Relaxed structures from a DFT study of an adlayer of tmeda on Co/Si-terminated CoSi(100)

They can include metastable forms and reference structures, such as a clean host or a free molecule. Learned potentials proposed many of the starting structures, and made any amorphous part.

A slab (C24Co64H64N8Si64), relaxed in rev-vdW-DF2 with the first 64 atoms held:
224
Lattice="12.4992 0 0 0 12.4992 0 0 0 27.5" pbc="T T F"
Co 0 2.219 6
Co 6.25 2.219 6
Co 3.125 5.344 6
Co 9.374 5.344 6
Co 0 8.469 6
Co 6.25 8.469 6
Co 3.125 11.594 6
Co 9.374 11.594 6
Si 0.983 0 6.055
Si 7.232 0 6.055
Si 4.107 3.125 6.055
Si 10.357 3.125 6.055
Si 0.983 6.25 6.055
Si 7.232 6.25 6.055
Si 4.107 9.374 6.055
Si 10.357 9.374 6.055
Si 4.687 0.58 6.874
Si 10.937 0.58 6.874
Co 2.468 1.562 6.929
Co 8.718 1.562 6.929
Si 1.562 3.704 6.874
Si 7.812 3.704 6.874
Co 5.593 4.687 6.929
Co 11.842 4.687 6.929
Si 4.687 6.829 6.874
Si 10.937 6.829 6.874
Co 2.468 7.812 6.929
Co 8.718 7.812 6.929
Si 1.562 9.954 6.874
Si 7.812 9.954 6.874
Co 5.593 10.937 6.929
Co 11.842 10.937 6.929
Co 4.687 2.468 8.21
Co 10.937 2.468 8.21
Co 1.562 5.593 8.21
Co 7.812 5.593 8.21
Co 4.687 8.718 8.21
Co 10.937 8.718 8.21
Co 1.562 11.842 8.21
Co 7.812 11.842 8.21
Si 0.58 1.562 8.264
Si 6.829 1.562 8.264
Si 3.704 4.687 8.264
Si 9.954 4.687 8.264
Si 0.58 7.812 8.264
Si 6.829 7.812 8.264
Si 3.704 10.937 8.264
Si 9.954 10.937 8.264
Co 5.344 0 9.138
Co 11.594 0 9.138
Si 3.125 0.983 9.084
Si 9.374 0.983 9.084
Co 2.219 3.125 9.138
Co 8.469 3.125 9.138
Si 0 4.107 9.084
Si 6.25 4.107 9.084
Co 5.344 6.25 9.138
Co 11.594 6.25 9.138
Si 3.125 7.232 9.084
Si 9.374 7.232 9.084
Co 2.219 9.374 9.138
Co 8.469 9.374 9.138
Si 0 10.357 9.084
Si 6.25 10.357 9.084
Co 0.01 2.221 10.43
Co 6.263 2.225 10.432
Co 3.146 5.339 10.423
Co 9.391 5.339 10.425
Co 0.01 8.469 10.43
Co 6.263 8.468 10.431
Co 3.143 11.589 10.421
Co 9.396 11.59 10.422
Si 7.236 0 10.478
Si 4.115 3.13 10.491
Si 10.36 3.129 10.489
Si 0.985 6.245 10.479
Si 7.234 6.243 10.486
Si 4.112 9.375 10.482
Si 10.363 9.376 10.491
Si 0.984 12.496 10.479
Si 4.708 0.563 11.333
Si 10.951 0.562 11.338
Co 2.482 1.531 11.291
Co 8.728 1.534 11.299
Si 1.579 3.692 11.287
Si 7.824 3.692 11.301
Co 11.846 4.694 11.343
Si 4.702 6.812 11.338
Si 10.952 6.809 11.341
Co 2.482 7.781 11.292
Co 8.735 7.776 11.301
Si 1.575 9.942 11.288
Si 7.834 9.939 11.285
Co 5.601 10.94 11.33
Co 11.847 10.944 11.347
Co 5.598 4.697 11.357
Co 4.711 2.474 12.605
Co 10.956 2.473 12.601
Co 1.62 5.603 12.595
Co 7.867 5.601 12.608
Co 4.708 8.726 12.595
Co 10.961 8.721 12.608
Co 1.615 11.854 12.595
Co 7.871 11.852 12.589
Si 0.583 1.506 12.797
Si 6.835 1.51 12.824
Si 0.586 7.756 12.796
Si 6.836 7.754 12.806
Si 3.728 10.908 12.834
Si 3.736 4.66 12.861
Si 9.983 4.66 12.861
Si 9.985 10.909 12.86
Si 3.181 0.944 13.43
Si 9.428 0.946 13.442
Co 2.2 3.063 13.398
Co 8.443 3.065 13.42
Si 0.104 4.028 13.423
Si 3.172 7.201 13.44
Co 2.199 9.317 13.399
Co 8.453 9.311 13.4
Si 0.102 10.284 13.438
Si 6.359 10.274 13.404
Si 6.342 4.042 13.463
Si 9.439 7.193 13.454
Co 11.602 6.132 13.614
Co 5.329 6.16 13.621
Co 5.351 12.373 13.578
Co 11.588 12.389 13.613
H 0.279 1.999 15.477
H 0.543 8.104 15.525
H 6.376 8.395 15.509
H 11.008 2.138 15.603
H 4.597 8.435 15.627
H 11.289 8.409 15.616
H 6.126 1.964 15.666
H 3.688 4.15 15.66
H 10.113 4.18 15.671
H 1.403 5.952 15.725
H 10.133 10.343 15.707
N 5.457 12.467 15.714
H 7.567 12.477 15.682
N 11.756 0.169 15.761
H 4.364 1.775 15.794
H 7.564 6.405 15.764
N 11.842 6.375 15.774
N 5.458 6.504 15.762
H 4.399 10.664 15.764
H 1.348 12.471 15.764
H 3.401 12.112 15.943
C 11.89 1.62 15.997
C 12.109 7.806 16.023
C 5.506 7.96 16.018
H 9.691 0.24 16.137
C 5.325 1.376 16.136
H 6.779 4.869 16.133
H 6.85 10.896 16.051
H 0.49 10.968 16.141
H 8.398 2.834 16.188
H 0.398 4.562 16.155
H 3.4 6.495 16.171
H 9.79 6.601 16.167
C 6.757 11.975 16.227
C 0.518 5.641 16.294
C 6.723 5.947 16.298
H 8.546 8.913 16.33
C 4.342 11.641 16.265
C 0.489 12.051 16.303
H 2.052 2.916 16.399
C 4.087 4.503 16.626
C 4.306 6.01 16.568
C 10.64 6.046 16.593
H 2.614 9.688 16.641
C 10.579 12.258 16.577
C 10.283 4.573 16.688
C 10.328 10.767 16.708
H 5.047 3.971 16.796
H 11.99 1.813 17.084
H 11.124 4.001 17.14
H 12.207 7.986 17.114
H 5.589 8.144 17.108
H 11.225 10.256 17.124
H 5.41 1.477 17.235
C 8.528 3.033 17.268
H 6.863 12.178 17.307
H 0.671 5.859 17.37
H 6.809 6.162 17.382
C 8.695 9.145 17.4
H 0.593 12.269 17.384
C 2.375 2.967 17.451
N 9.059 4.373 17.463
N 9.157 10.514 17.548
H 10.727 0.193 17.586
H 4.449 6.389 17.6
H 10.827 6.446 17.611
H 2.969 2.05 17.669
H 9.189 2.24 17.69
N 3.111 4.201 17.679
C 2.621 9.715 17.742
H 7.546 2.949 17.76
H 9.412 8.403 17.82
C 4.305 11.467 17.789
H 7.734 9.018 17.924
H 1.483 2.944 18.097
H 3.318 8.924 18.106
H 1.609 9.46 18.09
H 5.092 10.747 18.123
N 2.981 11.039 18.234
H 4.517 12.427 18.288
C 9.226 4.65 18.88
C 3.695 4.202 19.009
H 9.506 5.699 19.049
C 9.382 10.816 18.952
H 4.439 3.379 19.143
H 9.614 11.879 19.102
H 4.201 5.154 19.22
H 10.003 4.001 19.352
H 8.273 4.47 19.4
H 10.215 10.212 19.387
H 8.468 10.59 19.522
C 2.876 11.093 19.682
H 2.903 4.066 19.761
H 1.853 10.827 19.99
H 3.091 12.112 20.035
H 3.579 10.393 20.192

A slab (C24Co64H64N8Si64), relaxed in rev-vdW-DF2 with the first 64 atoms held:
224
Lattice="12.4992 0 0 0 12.4992 0 0 0 27.5" pbc="T T F"
Co 0 2.219 6
Co 6.25 2.219 6
Co 3.125 5.344 6
Co 9.374 5.344 6
Co 0 8.469 6
Co 6.25 8.469 6
Co 3.125 11.594 6
Co 9.374 11.594 6
Si 0.983 0 6.055
Si 7.232 0 6.055
Si 4.107 3.125 6.055
Si 10.357 3.125 6.055
Si 0.983 6.25 6.055
Si 7.232 6.25 6.055
Si 4.107 9.374 6.055
Si 10.357 9.374 6.055
Si 4.687 0.58 6.874
Si 10.937 0.58 6.874
Co 2.468 1.562 6.929
Co 8.718 1.562 6.929
Si 1.562 3.704 6.874
Si 7.812 3.704 6.874
Co 5.593 4.687 6.929
Co 11.842 4.687 6.929
Si 4.687 6.829 6.874
Si 10.937 6.829 6.874
Co 2.468 7.812 6.929
Co 8.718 7.812 6.929
Si 1.562 9.954 6.874
Si 7.812 9.954 6.874
Co 5.593 10.937 6.929
Co 11.842 10.937 6.929
Co 4.687 2.468 8.21
Co 10.937 2.468 8.21
Co 1.562 5.593 8.21
Co 7.812 5.593 8.21
Co 4.687 8.718 8.21
Co 10.937 8.718 8.21
Co 1.562 11.842 8.21
Co 7.812 11.842 8.21
Si 0.58 1.562 8.264
Si 6.829 1.562 8.264
Si 3.704 4.687 8.264
Si 9.954 4.687 8.264
Si 0.58 7.812 8.264
Si 6.829 7.812 8.264
Si 3.704 10.937 8.264
Si 9.954 10.937 8.264
Co 5.344 0 9.138
Co 11.594 0 9.138
Si 3.125 0.983 9.084
Si 9.374 0.983 9.084
Co 2.219 3.125 9.138
Co 8.469 3.125 9.138
Si 0 4.107 9.084
Si 6.25 4.107 9.084
Co 5.344 6.25 9.138
Co 11.594 6.25 9.138
Si 3.125 7.232 9.084
Si 9.374 7.232 9.084
Co 2.219 9.374 9.138
Co 8.469 9.374 9.138
Si 0 10.357 9.084
Si 6.25 10.357 9.084
Co 0.013 2.224 10.431
Co 6.261 2.222 10.431
Co 3.144 5.338 10.425
Co 9.395 5.338 10.423
Co 0.013 8.468 10.429
Co 6.259 8.466 10.432
Co 3.147 11.589 10.423
Co 9.394 11.59 10.421
Si 0.986 0 10.476
Si 4.112 3.128 10.492
Si 10.362 3.129 10.49
Si 0.986 6.243 10.483
Si 7.233 6.243 10.48
Si 4.113 9.373 10.491
Si 10.362 9.376 10.482
Si 7.233 12.496 10.479
Si 4.709 0.562 11.335
Si 10.956 0.565 11.332
Co 2.479 1.534 11.295
Co 8.727 1.534 11.294
Si 1.575 3.691 11.299
Si 7.825 3.691 11.295
Si 4.701 6.81 11.344
Si 10.955 6.813 11.334
Co 2.484 7.777 11.297
Co 8.732 7.779 11.291
Si 1.582 9.941 11.284
Si 7.827 9.938 11.287
Co 5.601 10.936 11.343
Co 11.85 10.942 11.331
Co 5.597 4.693 11.352
Co 11.847 4.696 11.354
Co 4.71 2.475 12.608
Co 10.959 2.475 12.604
Co 1.615 5.599 12.602
Co 7.867 5.602 12.594
Co 4.709 8.722 12.614
Co 10.962 8.73 12.596
Co 7.864 11.849 12.591
Co 1.619 11.856 12.588
Si 0.583 1.511 12.822
Si 6.834 1.507 12.824
Si 0.589 7.757 12.801
Si 6.83 7.755 12.806
Si 3.731 10.906 12.842
Si 9.978 10.907 12.835
Si 3.732 4.657 12.86
Si 9.984 4.661 12.855
Si 3.183 0.943 13.429
Si 9.428 0.943 13.427
Co 2.194 3.062 13.417
Co 8.445 3.065 13.412
Si 6.35 4.033 13.446
Si 3.178 7.194 13.45
Si 9.439 7.197 13.427
Co 2.2 9.314 13.398
Co 8.452 9.308 13.399
Si 0.109 10.281 13.409
Si 6.357 10.267 13.434
Si 0.093 4.038 13.456
Co 5.336 6.142 13.622
Co 11.586 6.16 13.613
Co 5.349 12.377 13.589
Co 11.597 12.382 13.58
H 0.278 8.33 15.538
H 9.912 4.235 15.6
H 7.375 7.444 15.553
H 11.001 8.472 15.624
H 1.291 0.126 15.72
H 7.552 0.123 15.72
H 6.033 2.009 15.664
H 12.263 2.018 15.679
H 3.325 4.539 15.67
H 7.587 5.674 15.677
H 1.337 6.295 15.748
N 5.449 12.489 15.727
N 11.688 12.492 15.723
H 10.513 1.749 15.828
H 4.282 1.757 15.829
N 5.578 6.343 15.79
N 11.745 6.494 15.769
H 5.289 8.428 15.801
H 4.477 10.636 15.813
H 10.717 10.642 15.762
H 3.41 12.042 15.937
H 9.647 12.04 15.913
C 11.874 7.945 16.031
H 0.66 10.991 16.018
H 6.922 10.989 16.035
H 0.478 4.794 16.123
C 7.023 6.534 16.06
H 3.819 7.497 16.14
C 5.264 1.394 16.151
C 11.496 1.391 16.157
H 2.228 2.703 16.2
H 8.079 3.17 16.2
H 5.72 4.279 16.158
H 9.691 6.591 16.175
C 0.506 12.055 16.237
C 6.769 12.056 16.243
C 0.481 5.875 16.293
C 4.9 7.542 16.322
C 4.368 11.624 16.285
C 10.603 11.616 16.258
C 10.262 4.558 16.595
C 5.187 5.14 16.587
C 10.567 6.051 16.569
H 8.918 9.635 16.581
C 3.702 4.809 16.673
H 2.619 9.725 16.722
H 11.178 3.972 16.823
H 3.12 5.689 17.021
H 11.949 8.123 17.124
H 5.357 1.511 17.245
H 7.197 6.622 17.151
H 11.59 1.49 17.255
C 2.311 2.893 17.285
C 8.39 3.134 17.259
H 0.595 12.229 17.324
H 6.858 12.239 17.328
H 8.918 2.167 17.427
H 0.585 6.085 17.378
H 5.091 7.635 17.411
H 1.377 3.404 17.617
N 3.511 3.664 17.569
N 9.204 4.298 17.578
H 5.582 5.293 17.613
H 10.726 6.404 17.609
C 8.896 9.652 17.683
H 2.361 1.92 17.803
C 2.581 9.801 17.82
C 10.539 11.444 17.781
C 4.316 11.498 17.815
H 7.486 3.132 17.889
H 7.879 9.375 18
H 9.598 8.871 18.059
H 1.545 9.599 18.136
H 11.338 10.747 18.133
H 3.233 9.005 18.249
H 5.075 10.763 18.176
N 9.217 10.978 18.196
N 2.974 11.131 18.266
H 10.712 12.409 18.284
H 4.559 12.464 18.285
C 9.709 4.213 18.937
C 3.562 4.026 18.975
H 10.376 3.33 19.086
H 4.503 4.538 19.219
H 10.276 5.115 19.204
H 2.718 4.696 19.27
H 3.502 3.117 19.593
H 8.867 4.123 19.64
C 9.081 11.015 19.642
C 2.858 11.241 19.71
H 8.058 10.724 19.925
H 1.825 11.019 20.016
H 9.266 12.036 20.009
H 3.102 12.266 20.028
H 9.789 10.326 20.16
H 3.535 10.539 20.252

A slab (C24Co64H64N8Si64), relaxed in rev-vdW-DF2 with the first 64 atoms held:
224
Lattice="12.4992 0 0 0 12.4992 0 0 0 27.5" pbc="T T F"
Co 0 2.219 6
Co 6.25 2.219 6
Co 3.125 5.344 6
Co 9.374 5.344 6
Co 0 8.469 6
Co 6.25 8.469 6
Co 3.125 11.594 6
Co 9.374 11.594 6
Si 0.983 0 6.055
Si 7.232 0 6.055
Si 4.107 3.125 6.055
Si 10.357 3.125 6.055
Si 0.983 6.25 6.055
Si 7.232 6.25 6.055
Si 4.107 9.374 6.055
Si 10.357 9.374 6.055
Si 4.687 0.58 6.874
Si 10.937 0.58 6.874
Co 2.468 1.562 6.929
Co 8.718 1.562 6.929
Si 1.562 3.704 6.874
Si 7.812 3.704 6.874
Co 5.593 4.687 6.929
Co 11.842 4.687 6.929
Si 4.687 6.829 6.874
Si 10.937 6.829 6.874
Co 2.468 7.812 6.929
Co 8.718 7.812 6.929
Si 1.562 9.954 6.874
Si 7.812 9.954 6.874
Co 5.593 10.937 6.929
Co 11.842 10.937 6.929
Co 4.687 2.468 8.21
Co 10.937 2.468 8.21
Co 1.562 5.593 8.21
Co 7.812 5.593 8.21
Co 4.687 8.718 8.21
Co 10.937 8.718 8.21
Co 1.562 11.842 8.21
Co 7.812 11.842 8.21
Si 0.58 1.562 8.264
Si 6.829 1.562 8.264
Si 3.704 4.687 8.264
Si 9.954 4.687 8.264
Si 0.58 7.812 8.264
Si 6.829 7.812 8.264
Si 3.704 10.937 8.264
Si 9.954 10.937 8.264
Co 5.344 0 9.138
Co 11.594 0 9.138
Si 3.125 0.983 9.084
Si 9.374 0.983 9.084
Co 2.219 3.125 9.138
Co 8.469 3.125 9.138
Si 0 4.107 9.084
Si 6.25 4.107 9.084
Co 5.344 6.25 9.138
Co 11.594 6.25 9.138
Si 3.125 7.232 9.084
Si 9.374 7.232 9.084
Co 2.219 9.374 9.138
Co 8.469 9.374 9.138
Si 0 10.357 9.084
Si 6.25 10.357 9.084
Co 0.011 2.221 10.43
Co 6.262 2.218 10.43
Co 3.144 5.34 10.423
Co 9.397 5.339 10.42
Co 0.014 8.472 10.43
Co 6.26 8.472 10.432
Co 3.145 11.587 10.423
Co 9.393 11.59 10.423
Si 4.112 3.127 10.487
Si 10.363 3.127 10.489
Si 0.986 6.247 10.479
Si 7.234 6.247 10.474
Si 4.113 9.376 10.493
Si 10.363 9.382 10.485
Si 0.985 12.495 10.48
Si 7.234 12.493 10.483
Si 4.702 0.56 11.338
Si 10.951 0.562 11.34
Co 2.482 1.531 11.293
Co 8.734 1.528 11.298
Si 1.576 3.693 11.29
Si 7.83 3.688 11.286
Co 5.598 4.693 11.341
Co 11.847 4.697 11.346
Si 4.705 6.811 11.341
Si 10.955 6.815 11.329
Co 2.485 7.78 11.299
Co 8.728 7.784 11.286
Si 1.58 9.941 11.291
Si 7.826 9.942 11.294
Co 11.847 10.947 11.345
Co 5.599 10.942 11.352
Co 4.709 2.473 12.599
Co 10.96 2.474 12.604
Co 1.616 5.605 12.595
Co 7.868 5.602 12.579
Co 4.71 8.721 12.611
Co 10.96 8.728 12.594
Co 7.869 11.849 12.603
Co 1.621 11.854 12.597
Si 0.586 1.511 12.795
Si 6.835 1.502 12.796
Si 3.735 4.662 12.85
Si 0.585 7.756 12.802
Si 6.832 7.759 12.813
Si 9.982 4.657 12.85
Si 3.734 10.908 12.858
Si 9.986 10.912 12.864
Si 3.177 0.95 13.442
Co 2.2 3.068 13.402
Co 8.449 3.063 13.401
Si 0.1 4.041 13.439
Si 6.356 4.025 13.421
Si 9.431 7.197 13.411
Co 2.198 9.312 13.406
Co 8.447 9.311 13.407
Si 0.104 10.286 13.431
Si 9.435 0.947 13.453
Si 3.186 7.192 13.452
Si 6.348 10.28 13.45
Co 5.358 6.127 13.61
Co 11.574 6.145 13.606
Co 5.338 12.389 13.611
Co 11.599 12.392 13.614
H 0.48 1.929 15.506
H 6.549 1.992 15.46
H 7.633 6.978 15.524
H 0.191 8.287 15.481
H 4.78 2.167 15.588
H 11.218 2.191 15.588
H 3.115 4.763 15.593
H 10.917 8.411 15.578
N 5.502 0.181 15.742
H 9.8 4.152 15.708
H 7.491 5.214 15.728
N 11.678 6.446 15.738
H 5.86 8.374 15.726
H 3.698 10.393 15.686
H 10.052 10.475 15.672
H 1.389 12.307 15.737
H 7.597 12.455 15.75
N 11.817 0.175 15.767
H 1.258 6.265 15.752
N 5.657 6.282 15.751
C 5.654 1.63 15.981
C 12.051 1.613 16.004
H 4.198 7.827 15.957
C 11.795 7.896 15.983
H 3.441 0.277 16.131
C 7.1 6.183 16.062
H 9.619 6.525 16.108
H 6.718 10.971 16.133
H 9.764 0.383 16.163
H 5.403 4.254 16.212
H 0.426 4.757 16.151
C 5.239 7.617 16.225
H 8.345 9.17 16.229
H 0.419 10.89 16.158
C 0.406 5.841 16.294
C 0.508 11.972 16.298
C 6.729 12.053 16.287
H 2.022 9.174 16.391
H 8.075 3.083 16.529
C 3.473 5.216 16.535
C 10.496 6.022 16.538
H 3.124 6.26 16.539
H 2.708 2.715 16.63
C 5.001 5.213 16.568
C 4.322 12.269 16.555
C 10.62 12.333 16.587
C 10.232 4.53 16.652
C 4.04 10.777 16.663
C 10.279 10.856 16.683
H 11.177 3.978 16.822
H 4.963 10.22 16.932
H 5.761 1.82 17.067
H 12.143 1.805 17.093
H 11.875 8.082 17.073
H 11.149 10.285 17.073
H 7.265 6.286 17.152
H 5.374 7.694 17.324
C 8.531 9.322 17.308
H 0.493 6.069 17.375
H 0.645 12.196 17.374
H 6.827 12.275 17.368
C 8.502 3.081 17.543
C 2.288 9.291 17.454
N 9.104 10.64 17.527
H 4.477 0.18 17.573
H 10.803 0.236 17.604
C 2.89 3.099 17.647
N 2.801 4.544 17.641
H 5.344 5.353 17.616
H 10.635 6.431 17.56
H 9.101 2.148 17.656
N 9.284 4.289 17.745
H 9.188 8.497 17.667
N 2.983 10.552 17.653
H 2.896 8.408 17.757
H 7.57 9.24 17.843
H 3.873 2.71 17.996
H 1.363 9.278 18.055
H 2.117 2.683 18.316
H 7.679 3.043 18.275
C 3.01 5.133 18.946
H 2.875 6.225 18.889
C 9.371 10.846 18.941
C 9.933 4.266 19.045
C 3.457 10.65 19.024
H 10.645 3.411 19.146
H 9.702 11.875 19.137
H 10.494 5.195 19.221
H 3.917 11.628 19.218
H 4.21 9.861 19.266
H 10.152 10.149 19.331
H 4.016 4.936 19.384
H 8.448 10.675 19.515
H 2.265 4.732 19.652
H 2.61 10.533 19.715
H 9.175 4.173 19.837

A slab (C24Co64H64N8Si64), relaxed in rev-vdW-DF2 with the first 64 atoms held:
224
Lattice="12.4992 0 0 0 12.4992 0 0 0 27.5" pbc="T T F"
Co 0 2.219 6
Co 6.25 2.219 6
Co 3.125 5.344 6
Co 9.374 5.344 6
Co 0 8.469 6
Co 6.25 8.469 6
Co 3.125 11.594 6
Co 9.374 11.594 6
Si 0.983 0 6.055
Si 7.232 0 6.055
Si 4.107 3.125 6.055
Si 10.357 3.125 6.055
Si 0.983 6.25 6.055
Si 7.232 6.25 6.055
Si 4.107 9.374 6.055
Si 10.357 9.374 6.055
Si 4.687 0.58 6.874
Si 10.937 0.58 6.874
Co 2.468 1.562 6.929
Co 8.718 1.562 6.929
Si 1.562 3.704 6.874
Si 7.812 3.704 6.874
Co 5.593 4.687 6.929
Co 11.842 4.687 6.929
Si 4.687 6.829 6.874
Si 10.937 6.829 6.874
Co 2.468 7.812 6.929
Co 8.718 7.812 6.929
Si 1.562 9.954 6.874
Si 7.812 9.954 6.874
Co 5.593 10.937 6.929
Co 11.842 10.937 6.929
Co 4.687 2.468 8.21
Co 10.937 2.468 8.21
Co 1.562 5.593 8.21
Co 7.812 5.593 8.21
Co 4.687 8.718 8.21
Co 10.937 8.718 8.21
Co 1.562 11.842 8.21
Co 7.812 11.842 8.21
Si 0.58 1.562 8.264
Si 6.829 1.562 8.264
Si 3.704 4.687 8.264
Si 9.954 4.687 8.264
Si 0.58 7.812 8.264
Si 6.829 7.812 8.264
Si 3.704 10.937 8.264
Si 9.954 10.937 8.264
Co 5.344 0 9.138
Co 11.594 0 9.138
Si 3.125 0.983 9.084
Si 9.374 0.983 9.084
Co 2.219 3.125 9.138
Co 8.469 3.125 9.138
Si 0 4.107 9.084
Si 6.25 4.107 9.084
Co 5.344 6.25 9.138
Co 11.594 6.25 9.138
Si 3.125 7.232 9.084
Si 9.374 7.232 9.084
Co 2.219 9.374 9.138
Co 8.469 9.374 9.138
Si 0 10.357 9.084
Si 6.25 10.357 9.084
Co 0.01 2.22 10.43
Co 6.263 2.225 10.432
Co 3.146 5.339 10.423
Co 9.392 5.339 10.425
Co 0.01 8.469 10.43
Co 6.263 8.468 10.431
Co 3.143 11.589 10.421
Co 9.396 11.59 10.422
Si 7.236 0 10.478
Si 4.115 3.13 10.491
Si 10.36 3.129 10.489
Si 0.985 6.245 10.479
Si 7.234 6.243 10.486
Si 4.112 9.375 10.482
Si 10.363 9.376 10.491
Si 0.984 12.496 10.479
Si 4.708 0.563 11.333
Si 10.951 0.562 11.338
Co 2.482 1.531 11.291
Co 8.728 1.534 11.299
Si 1.579 3.692 11.287
Si 7.825 3.692 11.301
Co 11.846 4.694 11.343
Si 4.702 6.812 11.338
Si 10.952 6.809 11.341
Co 2.482 7.781 11.292
Co 8.735 7.776 11.301
Si 1.575 9.942 11.288
Si 7.835 9.939 11.285
Co 5.601 10.94 11.33
Co 11.847 10.944 11.347
Co 5.598 4.697 11.357
Co 4.712 2.474 12.605
Co 10.956 2.473 12.602
Co 1.621 5.602 12.595
Co 7.867 5.601 12.607
Co 4.708 8.726 12.595
Co 10.961 8.721 12.608
Co 1.615 11.854 12.594
Co 7.872 11.852 12.589
Si 0.583 1.506 12.797
Si 6.835 1.51 12.824
Si 0.587 7.756 12.796
Si 6.836 7.754 12.806
Si 3.728 10.908 12.834
Si 3.737 4.66 12.861
Si 9.983 4.66 12.862
Si 9.985 10.909 12.86
Si 3.181 0.944 13.43
Si 9.428 0.946 13.443
Co 2.2 3.063 13.397
Co 8.443 3.065 13.42
Si 0.105 4.028 13.423
Si 3.172 7.201 13.441
Co 2.199 9.316 13.399
Co 8.453 9.31 13.4
Si 0.103 10.283 13.437
Si 6.359 10.274 13.404
Si 6.342 4.042 13.463
Si 9.44 7.193 13.455
Co 11.603 6.132 13.615
Co 5.329 6.16 13.621
Co 5.351 12.373 13.578
Co 11.589 12.388 13.613
H 0.296 1.989 15.477
H 0.548 8.102 15.525
H 6.381 8.396 15.511
H 11.026 2.14 15.605
H 4.602 8.438 15.625
H 11.294 8.409 15.619
H 6.125 1.966 15.665
H 3.666 4.157 15.664
H 10.124 4.177 15.674
H 1.406 5.948 15.723
H 10.152 10.343 15.711
N 5.457 12.469 15.714
H 7.568 12.479 15.678
N 11.763 0.166 15.762
H 4.363 1.776 15.794
H 7.567 6.405 15.761
N 11.846 6.374 15.776
N 5.461 6.506 15.761
H 4.4 10.666 15.764
H 1.353 12.453 15.758
H 3.403 12.114 15.948
C 11.905 1.616 15.998
C 12.115 7.805 16.025
C 5.51 7.961 16.017
H 6.853 10.899 16.049
H 9.698 0.245 16.142
C 5.325 1.377 16.136
H 6.781 4.87 16.133
H 0.486 10.957 16.141
H 8.411 2.826 16.188
H 0.4 4.56 16.155
H 3.404 6.501 16.174
H 9.794 6.6 16.172
C 6.759 11.978 16.224
C 0.523 5.638 16.294
C 6.725 5.949 16.297
H 8.579 8.889 16.334
C 4.345 11.642 16.267
C 0.493 12.041 16.301
H 2.042 2.929 16.432
C 4.087 4.506 16.623
C 4.309 6.012 16.568
C 10.646 6.045 16.597
H 2.618 9.691 16.646
C 10.585 12.26 16.581
C 10.289 4.572 16.692
C 10.332 10.77 16.713
H 5.049 3.97 16.767
H 12.007 1.809 17.085
H 11.127 4 17.149
H 12.214 7.984 17.116
H 5.591 8.146 17.108
H 11.223 10.261 17.147
H 5.412 1.478 17.235
C 8.536 3.029 17.267
H 6.865 12.182 17.305
H 0.678 5.857 17.369
H 6.813 6.165 17.381
C 8.708 9.139 17.402
H 0.602 12.259 17.381
C 2.386 2.973 17.477
N 9.06 4.372 17.459
N 9.148 10.517 17.534
H 10.737 0.196 17.589
H 4.455 6.387 17.601
H 10.834 6.444 17.614
H 2.976 2.051 17.68
H 9.197 2.241 17.697
N 3.136 4.2 17.697
C 2.629 9.714 17.747
H 7.551 2.943 17.755
H 9.432 8.415 17.844
C 4.314 11.466 17.791
H 7.743 9.005 17.915
H 1.505 2.953 18.141
H 3.328 8.922 18.106
H 1.618 9.459 18.098
H 5.101 10.745 18.12
N 2.991 11.037 18.241
H 4.529 12.424 18.291
C 9.216 4.657 18.876
C 9.338 10.849 18.937
C 3.753 4.187 19.012
H 9.491 5.708 19.042
H 4.493 3.358 19.122
H 9.542 11.92 19.071
H 4.272 5.134 19.215
H 9.994 4.014 19.356
H 8.261 4.475 19.391
H 10.176 10.273 19.4
H 8.418 10.612 19.493
C 2.894 11.086 19.69
H 2.979 4.054 19.783
H 1.874 10.819 20.002
H 3.111 12.104 20.045
H 3.601 10.384 20.193
